Relaxed surfaces of RhPd2As6 (P21/c)

Miller indices refer to the conventional cell with roughly a = 17.8 Å, b = 6.0 Å, c = 6.1 Å, beta = 97.9°. A slab's termination, or an adsorbate's site, needn't be the most stable one. Unless it was free, the lattice is the bulk crystal's, which may come from another functional.

A (100) slab (24 As, 8 Pd and 4 Rh atoms), relaxed in RPBE:
36
Lattice="6.1699 0 0 0 6.1582 0 0 0 30.4399" pbc="T T F"
As 4.347 3.92 7.396
As 1.262 5.318 7.396
Pd 0.391 3.083 8.08
Pd 3.475 6.154 8.08
As 5.815 0.717 8.476
As 2.731 2.362 8.476
As 5.322 3.857 10.193
As 2.237 5.38 10.193
Pd 6.111 0.032 10.908
Pd 3.026 3.047 10.908
As 3.712 0.699 11.576
As 0.627 2.38 11.576
As 3.659 3.846 13.272
As 0.575 5.391 13.272
Rh 6.001 3.099 13.919
Rh 2.916 6.138 13.919
As 5.181 0.822 14.365
As 2.096 2.257 14.365
As 5.093 3.901 16.075
As 2.008 5.336 16.075
Rh 4.273 0.02 16.521
Rh 1.188 3.059 16.521
As 0.444 0.767 17.168
As 3.529 2.312 17.168
As 0.391 3.778 18.863
As 3.476 5.459 18.863
Pd 4.163 3.111 19.532
Pd 1.078 6.127 19.532
As 4.952 0.778 20.247
As 1.867 2.301 20.247
As 4.458 3.796 21.964
As 1.373 5.441 21.964
Pd 3.713 0.004 22.36
Pd 0.628 3.075 22.36
As 5.927 0.84 23.044
As 2.842 2.239 23.044

A (100) slab with H added as an adsorbate (24 As, 1 H, 8 Pd and 4 Rh atoms), relaxed in RPBE with the first 28 atoms held:
37
Lattice="0 6.1582 0 -6.1699 0 0 0 0 30.4399" pbc="T T F"
As -1.823 3.92 6.146
As -4.908 5.318 6.146
Pd -5.779 3.083 6.83
Pd -2.694 6.154 6.83
As -0.354 0.717 7.226
As -3.439 2.362 7.226
As -0.848 3.857 8.943
As -3.933 5.38 8.943
Pd -0.059 0.032 9.658
Pd -3.144 3.047 9.658
As -2.458 0.699 10.326
As -5.542 2.38 10.326
As -2.51 3.846 12.022
As -5.595 5.391 12.022
Rh -0.169 3.099 12.669
Rh -3.254 6.138 12.669
As -0.989 0.822 13.115
As -4.074 2.257 13.115
As -1.077 3.901 14.825
As -4.162 5.336 14.825
Rh -1.897 0.02 15.271
Rh -4.982 3.059 15.271
As -5.726 0.767 15.918
As -2.641 2.312 15.918
As -5.779 3.778 17.613
As -2.694 5.459 17.613
Pd -2.007 3.111 18.282
Pd -5.092 6.127 18.282
As -4.349 2.317 18.946
As -1.226 0.761 18.968
As -1.411 3.838 20.676
As -4.534 5.486 20.744
Pd -2.145 0.029 21.216
Pd -5.265 3.083 21.208
As -2.975 2.32 21.865
As -6.083 0.826 21.972
H -2.728 2.626 23.355

A (100) slab with H added as an adsorbate (24 As, 1 H, 8 Pd and 4 Rh atoms), relaxed in RPBE with the first 28 atoms held:
37
Lattice="0 6.1582 0 -6.1699 0 0 0 0 30.4399" pbc="T T F"
As -1.823 3.92 6.146
As -4.908 5.318 6.146
Pd -5.779 3.083 6.83
Pd -2.694 6.154 6.83
As -0.354 0.717 7.226
As -3.439 2.362 7.226
As -0.848 3.857 8.943
As -3.933 5.38 8.943
Pd -0.059 0.032 9.658
Pd -3.144 3.047 9.658
As -2.458 0.699 10.326
As -5.542 2.38 10.326
As -2.51 3.846 12.022
As -5.595 5.391 12.022
Rh -0.169 3.099 12.669
Rh -3.254 6.138 12.669
As -0.989 0.822 13.115
As -4.074 2.257 13.115
As -1.077 3.901 14.825
As -4.162 5.336 14.825
Rh -1.897 0.02 15.271
Rh -4.982 3.059 15.271
As -5.726 0.767 15.918
As -2.641 2.312 15.918
As -5.779 3.778 17.613
As -2.694 5.459 17.613
Pd -2.007 3.111 18.282
Pd -5.092 6.127 18.282
As -1.251 0.777 18.966
As -4.326 2.308 18.982
As -1.577 3.774 20.723
As -4.839 5.407 20.768
Pd -2.314 0.057 21.207
Pd -5.387 2.993 21.186
As -0.132 0.833 22.01
As -3.12 2.329 21.985
H -3.655 5.637 22.066
